Relaxed structures from a DFT study of interstitial H in amorphous In-Ga-Zn oxide (In:Ga:Zn = 4:1:1)

They can include metastable forms and reference structures, such as a clean host or a free molecule. Learned potentials proposed many of the starting structures, and made any amorphous part.

A periodic cell (Ga12HIn48O102Zn12, charge +1), relaxed in r2SCAN:
175
Lattice="13.0452 0 0 0 13.0452 0 0 0 13.0452" pbc="T T T"
O 3.235 8.402 0.117
O 9.886 5.422 0.344
O 9.593 2.444 0.391
O 5.39 6.009 0.447
Ga 2.616 12.622 0.386
O 7.622 8.013 0.479
O 0.812 9.67 0.544
In 12.637 11.517 0.499
O 7.02 3.424 0.648
O 12.388 4.278 0.64
O 0.309 6.853 0.59
O 6.038 9.978 0.739
O 8.535 11.148 0.712
In 6.565 12.118 0.711
O 2.567 1.377 0.915
O 10.851 8.187 1.027
Zn 10.623 0.968 1.305
In 4.071 10.071 1.268
O 2.23 4.288 1.407
O 12.612 1.628 1.464
In 4.31 4.447 1.481
In 8.782 4.133 1.63
In 11.504 6.174 1.56
O 4.501 12.21 1.554
O 7.488 0.784 1.682
In 1.633 8.023 1.824
Zn 6.479 6.849 1.853
In 7.997 9.588 1.964
O 1.612 12.095 1.954
Ga 12.368 3.322 2.278
O 11.94 11.043 2.418
Ga 6.464 2.13 2.478
O 4.738 2.719 2.597
In 1.337 1.043 2.691
O 10.604 3.655 2.725
O 7.898 5.723 2.697
O 2.533 6.497 2.859
O 2.972 9.454 2.888
O 12.88 5.26 3.04
In 11.323 9.023 2.961
Zn 1.038 10.605 3.018
O 10.105 0.665 3.147
Ga 1.638 4.818 3.093
O 7.033 11.218 3.135
O 5.22 5.511 3.193
O 6.893 8.249 3.202
O 7.708 3.245 3.388
O 10.725 6.864 3.43
O 0.307 8.743 3.354
O 0.704 2.917 3.52
In 4.478 12.768 3.497
O 9.334 9.252 3.589
In 8.19 12.898 3.647
O 6.154 0.841 3.978
Ga 6.676 4.757 4.123
In 8.707 7.105 4.077
In 11.378 12.184 4.088
O 0.062 0.245 4.274
O 2.934 0.875 4.294
In 9.688 2.805 4.372
In 3.815 6.455 4.491
In 6.175 9.739 4.485
Zn 3.864 2.859 4.569
O 2.698 4.502 4.592
O 4.47 11.045 4.664
In 11.877 5.704 4.816
Ga 3.183 9.559 4.879
O 11.585 10.167 5.046
O 1.597 10.743 4.98
O 4.713 8.284 5.105
O 9.523 11.985 5.182
Zn 12.972 2.36 5.268
O 5.699 3.553 5.327
O 7.216 6.076 5.318
O 8.414 1.414 5.354
O 10.148 4.655 5.406
O 2.202 8.05 5.611
In 1.564 12.747 5.628
In 0.3 9.077 5.653
In 9.583 9.899 5.685
O 11.088 2.084 5.796
In 6.438 1.587 5.95
O 12.178 7.391 5.965
O 13.015 4.34 6.136
O 9.171 7.804 6.08
O 7.466 10.07 6.097
Zn 4.4 11.724 6.632
O 6.021 12.643 6.607
In 9.839 0.577 6.667
O 0.856 1.388 6.688
O 3.451 2.866 6.687
In 2.007 4.452 6.71
O 3.839 5.756 6.717
O 3.674 9.946 6.923
In 7.405 7.107 7.103
In 10.955 3.832 7.181
Ga 7.302 11.496 7.248
O 11.647 12.765 7.249
In 3.719 7.822 7.257
In 5.19 4.178 7.404
O 2.783 12.551 7.384
In 10.787 7.492 7.466
H 8.31 2.728 7.629
Zn 2.661 1.514 7.772
O 6.601 2.564 7.761
O 0.223 10.155 7.774
O 8.556 12.653 7.925
O 9.194 2.835 8.043
O 10.227 9.536 7.977
Ga 12.716 1.018 8.162
O 10.18 5.59 8.218
O 5.635 7.821 8.235
O 6.881 5.38 8.37
O 12.052 2.712 8.55
In 2.439 10.562 8.455
In 11.483 11.222 8.665
O 12.463 7.184 8.809
O 2.353 8.137 8.822
O 1.881 4.615 8.891
O 7.254 10.52 8.879
O 8.184 7.75 8.993
O 1.354 1.454 9.225
Zn 0.282 8.9 9.2
O 4.494 3.088 9.258
Zn 5.578 9.514 9.269
In 8.47 4.367 9.427
Ga 8.819 9.469 9.431
Ga 6.045 2.108 9.483
O 4.207 10.749 9.641
O 6.071 0.317 9.656
In 1.366 6.504 9.788
Ga 6.558 6.817 9.803
O 12.284 12.905 9.774
In 0.374 3.252 10.034
In 11.241 5.95 10.04
O 9.756 11.133 10
In 7.924 12.393 9.973
O 1.407 10.898 10.214
O 10.159 4.263 10.59
O 5.127 5.727 10.568
In 1.334 12.934 10.561
O 7.176 3.039 10.692
In 3.427 4.142 10.65
O 12.986 5.186 10.884
O 0.748 8.255 10.986
O 5.833 8.339 11.006
In 4.835 12.227 10.987
O 7.774 5.916 11.076
Zn 11.054 0.625 11.211
O 9.01 0.537 11.266
O 10.796 7.456 11.304
O 3.257 0.455 11.43
O 8.602 9.229 11.36
O 12.218 2.178 11.537
O 2.602 5.964 11.488
O 6.675 11.279 11.569
O 1.728 3.235 11.683
In 2.027 9.683 11.834
In 6.35 4.604 12.03
In 4.342 7.097 12.007
O 11.748 10.343 11.989
Ga 6.892 9.414 12.16
In 9.818 11.019 12.154
In 9.073 7.165 12.349
In 10.91 3.632 12.35
O 5.861 0.725 12.527
In 7.779 1.726 12.508
O 4.484 3.608 12.46
In 12.27 8.407 12.489
O 3.367 11.109 12.583
O 0.876 12.834 12.553
Zn 4.134 1.74 12.736
In 1.136 5.054 12.787
Zn 0.738 1.85 12.863
O 10.967 12.717 12.965

A periodic cell (Ga12HIn48O102Zn12, charge +1), relaxed in HSE06:
175
Lattice="13.0452 0 0 0 13.0452 0 0 0 13.0452" pbc="T T T"
O 3.241 8.406 0.109
O 9.591 2.447 0.378
O 9.885 5.422 0.375
Ga 2.589 12.621 0.364
O 5.386 6.008 0.458
O 7.644 8.022 0.481
O 0.81 9.66 0.543
In 12.628 11.506 0.487
O 7.044 3.443 0.625
O 12.386 4.275 0.644
O 0.322 6.84 0.599
O 6.035 9.979 0.735
O 8.512 11.126 0.682
In 6.562 12.12 0.696
O 2.554 1.364 0.913
O 10.889 8.165 1.044
Zn 10.615 0.965 1.289
In 4.072 10.079 1.256
O 2.248 4.324 1.411
O 12.606 1.628 1.46
In 4.322 4.442 1.482
In 8.78 4.128 1.637
In 11.513 6.169 1.569
O 4.52 12.198 1.567
O 7.475 0.776 1.696
In 1.635 8.025 1.824
Zn 6.497 6.85 1.853
O 1.587 12.098 1.929
In 7.991 9.593 1.967
Ga 12.358 3.313 2.282
O 11.936 11.018 2.396
Ga 6.466 2.111 2.513
O 4.752 2.725 2.591
In 1.319 1.03 2.685
O 10.587 3.61 2.731
O 7.897 5.714 2.712
O 2.501 6.516 2.893
O 2.971 9.464 2.87
In 11.332 9.007 2.955
Zn 1.046 10.6 3.003
O 10.102 0.608 3.124
Ga 1.631 4.827 3.093
O 12.865 5.237 3.052
O 5.208 5.507 3.207
O 6.905 8.255 3.209
O 7.058 11.202 3.151
O 0.307 8.739 3.349
O 7.704 3.248 3.395
O 10.724 6.844 3.44
O 0.69 2.896 3.517
In 4.474 12.758 3.498
O 9.346 9.234 3.571
In 8.195 12.886 3.633
O 6.143 0.829 3.995
In 11.377 12.156 4.048
Ga 6.67 4.763 4.131
In 8.711 7.102 4.079
O 0.053 0.209 4.259
O 2.923 0.85 4.277
In 9.679 2.822 4.397
In 3.806 6.457 4.491
In 6.178 9.733 4.489
Zn 3.863 2.874 4.57
O 2.686 4.505 4.591
O 4.479 11.038 4.659
In 11.883 5.704 4.829
Ga 3.183 9.557 4.871
O 11.582 10.151 5.036
O 1.597 10.737 4.97
O 4.702 8.286 5.082
O 9.538 11.966 5.163
O 8.42 1.399 5.335
Zn 12.964 2.375 5.285
O 5.699 3.541 5.335
O 7.234 6.073 5.326
O 10.172 4.647 5.422
O 2.2 8.062 5.617
In 0.303 9.074 5.631
In 1.551 12.735 5.608
In 9.581 9.884 5.657
O 11.067 2.085 5.812
In 6.457 1.577 5.955
O 12.187 7.39 5.967
O 13.028 4.343 6.141
O 9.171 7.808 6.085
O 7.477 10.093 6.079
In 9.848 0.532 6.619
Zn 4.399 11.721 6.625
O 6.019 12.648 6.623
O 0.831 1.353 6.684
O 3.429 2.879 6.698
In 2.01 4.468 6.716
O 3.837 5.761 6.71
O 3.667 9.94 6.921
In 7.415 7.088 7.115
In 10.94 3.833 7.204
Ga 7.31 11.505 7.243
In 3.713 7.825 7.254
O 11.63 12.763 7.272
In 5.181 4.172 7.4
O 2.77 12.543 7.353
In 10.805 7.504 7.464
Zn 2.624 1.5 7.743
O 6.592 2.567 7.748
H 8.296 2.77 7.659
O 0.224 10.17 7.788
O 8.556 12.673 7.91
O 10.234 9.527 7.996
O 9.168 2.915 8.077
Ga 12.703 1.015 8.173
O 10.211 5.615 8.225
O 5.628 7.825 8.223
O 6.876 5.388 8.382
In 2.451 10.578 8.446
O 12.063 2.719 8.548
In 11.483 11.217 8.663
O 12.472 7.189 8.815
O 2.354 8.12 8.819
O 1.881 4.624 8.893
O 7.268 10.536 8.872
O 8.159 7.762 8.993
O 1.346 1.447 9.229
Zn 0.319 8.887 9.187
O 4.52 3.133 9.268
Zn 5.59 9.521 9.269
Ga 8.817 9.476 9.427
Ga 6.06 2.136 9.48
In 8.469 4.408 9.461
O 4.237 10.797 9.591
O 6.092 0.349 9.677
In 1.376 6.501 9.8
Ga 6.545 6.831 9.806
O 12.292 12.893 9.772
In 0.378 3.254 10.034
In 11.262 5.967 10.044
O 9.758 11.144 10.002
In 7.935 12.409 9.963
O 1.454 10.899 10.216
O 10.156 4.313 10.618
O 5.128 5.743 10.591
In 1.335 12.925 10.553
O 7.178 3.064 10.695
In 3.429 4.147 10.661
O 12.997 5.186 10.878
O 0.757 8.256 10.995
O 5.828 8.348 11.014
In 4.845 12.243 10.965
O 7.763 5.928 11.086
Zn 11.049 0.626 11.208
O 8.995 0.563 11.252
O 10.799 7.433 11.339
O 3.258 0.433 11.438
O 8.603 9.232 11.351
O 12.204 2.195 11.529
O 2.608 5.959 11.494
O 6.663 11.286 11.559
O 1.726 3.243 11.678
In 2.018 9.681 11.848
In 6.343 4.611 12.032
In 4.346 7.097 12.022
O 11.735 10.317 12.015
In 9.818 11.001 12.149
Ga 6.899 9.427 12.158
In 10.905 3.64 12.356
In 9.07 7.149 12.352
O 5.874 0.73 12.536
In 7.774 1.742 12.497
O 4.486 3.606 12.462
In 12.28 8.391 12.496
O 0.856 12.829 12.532
O 3.349 11.105 12.594
Zn 4.137 1.733 12.747
In 1.136 5.051 12.788
Zn 0.72 1.847 12.857
O 10.958 12.698 12.951

A periodic cell (Ga12HIn48O102Zn12, charge -1), relaxed in r2SCAN:
175
Lattice="13.0452 0 0 0 13.0452 0 0 0 13.0452" pbc="T T T"
O 3.291 8.401 0.141
O 9.569 2.471 0.335
O 9.902 5.439 0.349
Ga 2.507 12.692 0.314
O 5.39 6.015 0.472
O 0.861 9.701 0.469
In 12.616 11.505 0.486
O 12.393 4.292 0.569
O 0.349 6.866 0.58
O 7.661 8.045 0.563
O 7 3.443 0.652
In 6.557 12.138 0.746
O 6.053 9.976 0.779
O 8.537 11.196 0.793
O 2.533 1.433 0.875
O 10.919 8.233 1.031
Zn 10.608 0.997 1.278
In 4.094 10.11 1.302
O 12.587 1.643 1.442
In 4.364 4.387 1.426
O 2.287 4.459 1.374
In 11.528 6.207 1.537
In 8.783 4.142 1.608
O 7.46 0.802 1.711
O 4.591 12.197 1.679
In 1.623 8.084 1.808
Zn 6.509 6.863 1.855
O 1.578 12.144 1.91
In 7.963 9.631 2.029
Ga 12.368 3.354 2.219
O 11.927 11.134 2.445
Ga 6.457 2.12 2.558
O 4.744 2.729 2.636
In 1.355 1.07 2.672
O 10.602 3.66 2.663
O 7.945 5.748 2.71
O 2.966 9.489 2.866
O 12.872 5.267 2.997
O 2.401 6.613 3.049
In 11.339 9.085 2.972
Zn 0.94 10.735 3.037
O 10.084 0.702 3.123
Ga 1.649 4.845 3.079
O 5.282 5.502 3.162
O 6.89 8.258 3.262
O 6.997 11.235 3.251
O 0.731 2.955 3.438
O 7.724 3.27 3.376
O 10.762 6.928 3.416
O 0.33 8.852 3.352
O 9.346 9.29 3.607
In 4.56 12.741 3.609
In 8.194 12.917 3.722
O 6.163 0.906 4.078
Ga 6.746 4.789 4.128
In 8.748 7.134 4.093
In 11.377 12.312 4.16
O 0.112 0.305 4.285
O 2.984 0.889 4.293
In 9.722 2.82 4.338
In 3.903 6.409 4.438
O 2.745 4.423 4.523
Zn 3.89 2.811 4.596
In 6.169 9.719 4.582
Ga 3.124 9.62 4.734
In 11.92 5.773 4.797
O 4.439 11.034 4.824
O 1.61 10.912 4.936
O 4.629 8.33 5.082
O 11.583 10.259 5.053
Zn 13.021 2.397 5.213
O 9.526 12.05 5.222
O 8.429 1.438 5.323
O 10.175 4.705 5.311
O 7.239 6.114 5.338
O 5.787 3.614 5.381
O 11.152 2.104 5.687
In 0.279 9.273 5.744
In 9.579 9.975 5.696
In 1.648 12.865 5.689
O 12.279 7.469 5.931
O 2.209 8.502 5.892
O 0.015 4.387 6.05
In 6.537 1.675 6.084
O 9.232 7.844 6.073
O 7.481 10.089 6.143
O 3.739 5.894 6.501
O 6.075 12.697 6.612
O 0.931 1.496 6.68
O 3.51 2.869 6.721
In 2.041 4.427 6.665
Zn 4.443 11.77 6.743
In 9.782 0.811 6.828
In 10.981 3.862 7.101
In 7.595 7.009 7.186
In 3.834 7.876 7.239
O 11.62 12.874 7.208
In 5.223 4.309 7.345
Ga 7.296 11.502 7.3
In 10.887 7.592 7.429
O 4.292 9.991 7.516
O 2.799 12.488 7.496
O 9.336 2.688 7.783
O 0.177 10.226 7.797
O 6.421 2.588 7.949
O 10.205 9.625 7.932
O 8.588 12.61 7.981
Ga 12.744 1.087 8.097
Zn 2.865 1.603 8.079
O 10.317 5.659 8.055
O 5.761 7.669 8.265
O 7.088 5.321 8.427
O 12.099 2.776 8.486
In 2.514 10.45 8.537
In 11.391 11.32 8.604
H 4.304 4.838 8.735
O 1.777 4.642 8.828
O 2.404 8.159 8.786
O 12.412 7.345 8.893
O 7.192 10.489 8.921
O 8.333 7.737 9.058
O 1.277 1.429 9.232
In 8.369 3.815 9.183
Zn 5.473 9.471 9.236
Zn 0.199 9.069 9.328
Ga 8.802 9.487 9.459
O 5.962 0.108 9.631
Ga 5.802 1.921 9.569
O 4.038 2.353 9.615
In 1.3 6.56 9.713
O 12.181 12.932 9.761
Ga 6.674 6.758 9.851
In 0.351 3.296 10.008
In 11.085 5.952 9.974
O 9.716 11.123 10.04
In 7.878 12.357 10.02
O 3.981 10.376 10.193
O 1.3 10.87 10.196
In 3.466 4.172 10.488
O 9.964 4.245 10.496
In 1.207 12.897 10.527
O 5.192 5.699 10.616
O 7.018 2.921 10.68
O 12.88 5.22 10.83
O 0.834 8.274 10.998
O 5.872 8.306 11.029
In 4.781 12.122 11.097
O 8.947 0.595 11.232
Zn 10.99 0.647 11.206
O 7.757 5.998 11.245
O 2.604 5.975 11.376
O 10.832 7.409 11.359
O 8.603 9.238 11.417
O 3.152 0.337 11.475
O 12.144 2.22 11.494
O 6.686 11.265 11.64
O 1.702 3.271 11.651
In 2.22 9.686 11.742
In 6.383 4.612 12.031
In 4.358 7.076 11.998
O 11.718 10.335 11.99
Ga 6.878 9.386 12.193
In 9.79 10.994 12.202
In 10.855 3.705 12.263
O 4.469 3.625 12.399
In 9.087 7.202 12.386
O 5.803 0.707 12.507
In 7.722 1.728 12.527
In 12.338 8.42 12.466
O 0.766 12.888 12.524
Zn 4.037 1.775 12.553
In 1.148 5.086 12.713
O 3.348 11.159 12.721
Zn 0.658 1.91 12.821
O 10.921 12.717 12.949

A periodic cell (Ga12HIn48O102Zn12, charge -1), relaxed in HSE06:
175
Lattice="13.0452 0 0 0 13.0452 0 0 0 13.0452" pbc="T T T"
O 3.298 8.409 0.118
O 9.569 2.471 0.328
Ga 2.475 12.688 0.302
O 9.901 5.438 0.372
O 5.387 6.008 0.478
O 0.857 9.698 0.463
In 12.601 11.498 0.483
O 7.03 3.449 0.628
O 12.389 4.297 0.574
O 0.358 6.862 0.581
O 7.686 8.046 0.563
O 6.055 9.963 0.773
O 8.529 11.168 0.772
In 6.571 12.127 0.753
O 2.522 1.415 0.884
O 10.961 8.222 1.048
Zn 10.599 0.994 1.277
In 4.1 10.109 1.283
O 12.579 1.65 1.437
In 4.364 4.392 1.433
O 2.295 4.476 1.375
In 11.532 6.21 1.541
In 8.783 4.138 1.616
O 7.46 0.792 1.724
O 4.62 12.171 1.692
In 1.614 8.095 1.806
Zn 6.529 6.86 1.852
O 1.551 12.15 1.897
In 7.971 9.624 2.03
Ga 12.357 3.354 2.224
O 11.921 11.124 2.439
Ga 6.467 2.106 2.577
O 4.764 2.734 2.62
In 1.324 1.062 2.67
O 10.586 3.624 2.668
O 7.944 5.739 2.722
O 2.968 9.495 2.841
O 12.859 5.257 3.005
O 2.383 6.626 3.045
In 11.345 9.075 2.974
Zn 0.924 10.741 3.033
O 10.078 0.671 3.122
Ga 1.639 4.856 3.07
O 5.271 5.504 3.176
O 6.905 8.26 3.268
O 0.328 8.853 3.345
O 7.031 11.217 3.253
O 0.711 2.94 3.439
O 7.719 3.271 3.385
O 10.757 6.912 3.423
O 9.359 9.272 3.598
In 4.544 12.747 3.598
In 8.202 12.902 3.728
O 6.156 0.888 4.082
Ga 6.735 4.791 4.133
In 8.751 7.128 4.098
In 11.366 12.296 4.149
O 0.099 0.284 4.284
O 2.972 0.879 4.282
In 9.721 2.825 4.355
In 3.884 6.422 4.423
O 2.731 4.431 4.505
Zn 3.869 2.825 4.579
In 6.17 9.717 4.574
Ga 3.119 9.626 4.708
In 11.922 5.779 4.806
O 4.444 11.035 4.799
O 1.608 10.918 4.92
O 11.579 10.252 5.048
O 4.617 8.339 5.053
Zn 13.018 2.397 5.235
O 9.529 12.037 5.218
O 8.43 1.437 5.326
O 10.201 4.694 5.322
O 7.263 6.098 5.345
O 5.77 3.601 5.383
O 11.14 2.112 5.702
In 0.276 9.287 5.749
In 9.575 9.964 5.681
In 1.641 12.856 5.68
O 12.276 7.48 5.928
O 2.205 8.538 5.89
In 6.536 1.661 6.073
O 0.027 4.399 6.054
O 9.226 7.841 6.08
O 7.483 10.108 6.122
O 3.683 5.929 6.47
O 6.072 12.697 6.625
O 0.912 1.452 6.691
O 3.462 2.896 6.713
In 2.035 4.478 6.664
Zn 4.445 11.755 6.715
In 9.769 0.832 6.847
In 10.983 3.865 7.113
In 7.599 6.984 7.195
In 3.819 7.886 7.227
O 11.578 12.895 7.244
In 5.186 4.26 7.339
Ga 7.305 11.508 7.291
In 10.897 7.6 7.428
O 4.305 9.979 7.511
O 2.799 12.467 7.475
O 9.346 2.705 7.815
O 0.132 10.239 7.792
O 6.395 2.571 7.92
O 10.198 9.619 7.935
O 8.572 12.63 7.984
Ga 12.731 1.084 8.117
Zn 2.835 1.63 8.073
O 10.354 5.671 8.063
O 5.749 7.651 8.254
O 12.122 2.791 8.485
O 7.124 5.319 8.452
In 2.576 10.476 8.562
In 11.386 11.316 8.595
H 4.35 4.928 8.691
O 1.804 4.66 8.842
O 2.384 8.179 8.775
O 12.428 7.336 8.887
O 7.202 10.499 8.912
O 8.309 7.745 9.054
O 1.273 1.431 9.247
In 8.397 3.839 9.214
Zn 5.495 9.458 9.23
Zn 0.261 9.047 9.279
Ga 8.798 9.489 9.449
Ga 5.809 1.936 9.56
O 4.053 2.406 9.59
O 5.97 0.131 9.664
In 1.317 6.562 9.73
Ga 6.669 6.743 9.844
O 12.195 12.919 9.761
In 0.357 3.305 10.013
In 11.12 5.963 9.975
O 9.715 11.126 10.037
In 7.877 12.361 10.018
O 4.022 10.397 10.19
O 1.345 10.878 10.186
In 3.462 4.173 10.516
O 9.981 4.28 10.517
In 1.212 12.893 10.523
O 5.181 5.682 10.623
O 7.027 2.929 10.669
O 12.903 5.227 10.824
O 0.835 8.284 10.996
O 5.876 8.29 11.038
In 4.792 12.131 11.108
O 8.934 0.596 11.231
Zn 10.993 0.643 11.209
O 7.737 5.993 11.258
O 2.611 5.975 11.389
O 10.834 7.382 11.383
O 8.606 9.234 11.407
O 3.158 0.334 11.478
O 12.133 2.237 11.489
O 6.686 11.264 11.64
O 1.692 3.283 11.656
In 2.203 9.69 11.757
In 6.374 4.602 12.031
In 4.369 7.071 12.005
O 11.702 10.318 12.02
Ga 6.886 9.386 12.189
In 9.786 10.983 12.192
In 10.851 3.709 12.277
O 4.471 3.615 12.415
In 9.076 7.18 12.372
O 5.819 0.699 12.532
In 7.724 1.729 12.523
In 12.34 8.411 12.463
O 0.75 12.88 12.508
Zn 4.051 1.757 12.597
In 1.147 5.09 12.72
O 3.331 11.162 12.726
Zn 0.642 1.909 12.817
O 10.912 12.705 12.945

A periodic cell (Ga12HIn48O102Zn12, charge +1), relaxed in r2SCAN:
175
Lattice="13.0452 0 0 0 13.0452 0 0 0 13.0452" pbc="T T T"
O 3.249 8.408 0.116
O 9.925 5.385 0.269
O 9.612 2.447 0.374
O 5.406 6.023 0.441
Ga 2.61 12.64 0.382
O 7.628 8.05 0.504
O 0.814 9.672 0.541
In 12.64 11.518 0.52
O 7.052 3.454 0.606
O 12.426 4.286 0.646
O 0.314 6.87 0.597
O 8.534 11.169 0.723
In 6.568 12.138 0.739
O 6.035 9.999 0.75
O 2.575 1.394 0.914
O 10.837 8.178 1.013
Zn 10.632 0.969 1.311
In 4.071 10.087 1.286
O 2.278 4.336 1.4
O 12.622 1.64 1.471
In 4.361 4.446 1.466
In 8.787 4.143 1.611
In 11.512 6.174 1.556
O 4.506 12.228 1.579
O 7.487 0.803 1.712
In 1.633 8.055 1.841
Zn 6.49 6.866 1.854
O 1.609 12.101 1.946
In 7.989 9.618 1.986
Ga 12.392 3.334 2.287
O 11.943 11.09 2.454
Ga 6.472 2.113 2.558
O 4.756 2.733 2.613
In 1.362 1.044 2.695
O 10.618 3.686 2.688
O 7.937 5.755 2.667
O 2.525 6.535 2.889
O 2.978 9.476 2.908
O 12.904 5.265 3.034
In 11.326 9.062 2.951
O 10.116 0.683 3.145
Ga 1.67 4.834 3.089
Zn 1.023 10.647 3.055
O 5.245 5.521 3.197
O 6.895 8.263 3.217
O 7.024 11.244 3.156
O 7.716 3.281 3.383
O 10.753 6.899 3.413
O 0.304 8.777 3.363
O 0.752 2.932 3.502
In 4.514 12.774 3.529
O 9.342 9.272 3.591
In 8.213 12.906 3.696
O 6.16 0.871 4.045
Ga 6.694 4.771 4.137
In 8.733 7.118 4.072
In 11.374 12.242 4.161
O 0.103 0.254 4.29
O 2.956 0.886 4.305
In 9.719 2.826 4.349
In 3.835 6.469 4.491
In 6.175 9.746 4.5
Zn 3.889 2.86 4.578
O 2.731 4.515 4.59
O 4.48 11.057 4.699
In 11.91 5.75 4.8
Ga 3.185 9.58 4.899
O 1.61 10.775 5.004
O 4.715 8.29 5.127
O 11.591 10.2 5.067
Zn 13.024 2.34 5.234
O 9.518 12.018 5.224
O 8.438 1.431 5.312
O 7.243 6.092 5.311
O 5.732 3.564 5.369
O 10.18 4.698 5.355
O 2.198 8.09 5.636
O 11.158 2.098 5.699
In 0.297 9.114 5.675
In 9.583 9.939 5.688
In 1.601 12.777 5.661
In 6.528 1.644 6.034
O 12.188 7.415 5.978
O 13.042 4.368 6.122
O 9.168 7.834 6.072
O 7.457 10.078 6.112
O 6.042 12.69 6.637
O 0.874 1.421 6.718
O 3.453 2.886 6.69
In 2.012 4.474 6.705
O 3.826 5.773 6.73
Zn 4.424 11.752 6.664
In 9.789 0.798 6.815
O 3.7 9.97 6.954
In 11.037 3.839 7.101
In 7.392 7.147 7.089
In 3.719 7.839 7.273
Ga 7.315 11.512 7.255
O 11.6 12.86 7.264
In 5.145 4.189 7.419
O 2.808 12.572 7.425
In 10.768 7.5 7.454
Zn 2.694 1.541 7.82
O 0.205 10.192 7.785
O 6.591 2.625 7.884
O 9.432 2.675 7.853
O 10.218 9.558 7.974
O 8.56 12.648 7.957
Ga 12.721 1.055 8.185
O 10.192 5.558 8.174
O 5.648 7.811 8.236
O 6.872 5.381 8.339
In 2.437 10.55 8.475
O 12.077 2.767 8.612
In 11.438 11.276 8.626
O 12.412 7.207 8.835
O 2.319 8.149 8.81
O 1.873 4.65 8.9
O 7.245 10.518 8.886
In 8.27 3.917 8.964
O 8.213 7.753 8.98
Zn 0.231 8.934 9.21
O 1.366 1.457 9.251
O 4.373 3.024 9.267
Zn 5.586 9.491 9.284
Ga 8.819 9.485 9.431
Ga 5.911 2.049 9.541
O 6.005 0.262 9.652
O 4.175 10.666 9.72
In 1.307 6.525 9.78
Ga 6.654 6.785 9.825
O 12.282 12.92 9.78
H 10.612 3.306 9.853
In 0.453 3.272 10.044
In 11.139 5.917 9.991
O 9.751 11.145 10.013
In 7.901 12.396 9.988
O 1.396 10.894 10.23
O 10.094 3.943 10.403
O 7.13 3.005 10.643
O 5.15 5.721 10.554
In 1.325 12.924 10.569
In 3.448 4.187 10.675
O 12.876 5.161 10.883
O 0.732 8.264 10.983
O 5.866 8.33 11.016
In 4.811 12.176 11.023
O 7.81 5.95 11.133
O 9.004 0.567 11.248
Zn 11.059 0.615 11.225
O 10.795 7.38 11.316
O 3.256 0.446 11.449
O 8.614 9.232 11.365
O 12.209 2.201 11.523
O 2.587 5.998 11.467
O 6.682 11.28 11.582
O 1.741 3.274 11.717
In 2.04 9.674 11.835
In 6.406 4.62 11.998
In 4.365 7.107 11.997
O 11.737 10.336 12.018
Ga 6.899 9.422 12.175
In 9.813 11.022 12.163
O 4.521 3.611 12.448
In 10.942 3.646 12.367
In 9.069 7.197 12.375
O 5.871 0.727 12.529
In 7.782 1.734 12.516
In 12.264 8.398 12.481
O 3.363 11.116 12.604
O 0.862 12.854 12.56
Zn 4.149 1.746 12.737
In 1.15 5.089 12.798
Zn 0.74 1.867 12.873
O 10.968 12.72 12.967
